Relaxed crystal structures

Ba3HfTa4O15 (Pc), relaxed in r2SCANh:
{"group": "Pc", "cell": {"a": 3.985, "b": 12.688, "c": 12.71, "beta": 89.95}, "sites": [["Ba", "2a", 0, 0.066, 0], ["Ba", "2a", -0.0044, 0.4366, 0.3172], ["Ba", "2a", 0.004, 0.2491, 0.6617], ["Hf", "2a", 0.5067, 0.1741, 0.4458], ["Ta", "2a", 0.478, 0.2511, 0.1652], ["Ta", "2a", 0.4976, 0.4624, 0.5847], ["Ta", "2a", 0.5009, 0.0373, 0.7407], ["Ta", "2a", 0.4996, 0.3223, 0.8781], ["O", "2a", 0.0068, 0.1628, 0.4652], ["O", "2a", 0.0074, 0.4602, 0.5933], ["O", "2a", 0.0074, 0.332, 0.8715], ["O", "2a", 0.0067, 0.0461, 0.7465], ["O", "2a", 0.005, 0.2482, 0.161], ["O", "2a", 0.5083, 0.3219, 0.5289], ["O", "2a", 0.5066, 0.4674, 0.9481], ["O", "2a", 0.508, 0.3976, 0.7366], ["O", "2a", 0.5059, 0.0221, 0.3842], ["O", "2a", 0.507, 0.1062, 0.6037], ["O", "2a", 0.5068, 0.1878, 0.8039], ["O", "2a", 0.5094, 0.4043, 0.1645], ["O", "2a", 0.5088, 0.095, 0.1653], ["O", "2a", 0.5095, 0.243, 0.0076], ["O", "2a", 0.5074, 0.2667, 0.3161]]}

BaO3 (Aea2), relaxed in r2SCANh:
{"group": "Aea2", "cell": {"a": 5.86, "b": 7.203, "c": 6.325}, "sites": [["Ba", "4a", 0, 0, 0], ["O", "4a", 0, 0, 0.4728], ["O", "8b", 0.0925, 0.1426, 0.6058]]}

BaO3 (P-421m), relaxed in r2SCANh:
{"group": "P-42_1m", "cell": {"a": 5.612, "c": 3.667}, "sites": [["Ba", "2a", 0, 0, 0], ["O", "2c", 0, 0.5, 0.2571], ["O", "4e", 0.1511, 0.6511, 0.4719]]}

Ta3O8 (Pmma), relaxed in r2SCANh:
{"group": "Pmma", "cell": {"a": 16.778, "b": 3.878, "c": 9.018}, "sites": [["Ta", "2e", 0.25, 0, 0.0588], ["Ta", "2e", 0.25, 0, 0.6924], ["Ta", "4i", 0.0599, 0, 0.8149], ["Ta", "4i", 0.1302, 0, 0.4029], ["O", "2a", 0, 0, 0], ["O", "2e", 0.25, 0, 0.4637], ["O", "2f", 0.25, 0.5, 0.0528], ["O", "2f", 0.25, 0.5, 0.6987], ["O", "4i", 0.0218, 0, 0.3341], ["O", "4i", 0.1322, 0, 0.626], ["O", "4i", 0.1675, 0, 0.2023], ["O", "4i", 0.1746, 0, 0.8812], ["O", "4j", 0.0591, 0.5, 0.8233], ["O", "4j", 0.1258, 0.5, 0.4115]]}

BaO2 (I4/mmm), relaxed in r2SCANh:
{"group": "I4/mmm", "cell": {"a": 3.803, "c": 6.843}, "sites": [["Ba", "2a", 0, 0, 0], ["O", "4e", 0, 0, 0.3926]]}

Ba5Ta4O15 (P-3m1), relaxed in r2SCANh:
{"group": "P-3m1", "cell": {"a": 5.788, "c": 11.83}, "sites": [["Ba", "1a", 0, 0, 0], ["Ba", "2d", "1/3", "2/3", 0.2113], ["Ba", "2d", "1/3", "2/3", 0.5676], ["Ta", "2c", 0, 0, 0.3135], ["Ta", "2d", "1/3", "2/3", 0.8962], ["O", "3e", 0.5, 0, 0], ["O", "6i", 0.1632, 0.8368, 0.3856], ["O", "6i", 0.169, 0.831, 0.8095]]}

Ba3Ta5O15 (P4/mbm), relaxed in r2SCANh:
{"group": "P4/mbm", "cell": {"a": 12.616, "c": 3.969}, "sites": [["Ba", "2a", 0, 0, 0], ["Ba", "4g", 0.169, 0.669, 0], ["Ta", "2c", 0, 0.5, 0.5], ["Ta", "8j", 0.0765, 0.2132, 0.5], ["O", "2d", 0, 0.5, 0], ["O", "4h", 0.2814, 0.7814, 0.5], ["O", "8i", 0.0776, 0.2086, 0], ["O", "8j", 0.0066, 0.6563, 0.5], ["O", "8j", 0.0683, 0.8595, 0.5]]}

LiTa3O8 (Pma2), no spin, relaxed in r2SCANh:
{"group": "Pma2", "cell": {"a": 16.896, "b": 8.946, "c": 3.879}, "sites": [["Li", "4d", 0.1363, 0.1548, 0.28], ["Ta", "2c", 0.25, 0.043, -0.2213], ["Ta", "2c", 0.25, 0.6796, -0.1952], ["Ta", "4d", 0.0587, 0.813, -0.2196], ["Ta", "4d", 0.1308, 0.3975, -0.2223], ["O", "2a", 0, 0, -0.216], ["O", "2c", 0.25, 0.4493, -0.2153], ["O", "2c", 0.25, 0.0616, 0.2809], ["O", "2c", 0.25, 0.6824, 0.286], ["O", "4d", 0.0228, 0.333, -0.217], ["O", "4d", 0.1305, 0.6132, -0.2151], ["O", "4d", 0.1606, 0.1764, -0.2187], ["O", "4d", 0.1768, 0.868, -0.2152], ["O", "4d", 0.0647, 0.8268, 0.2835], ["O", "4d", 0.1343, 0.3735, 0.2816]]}
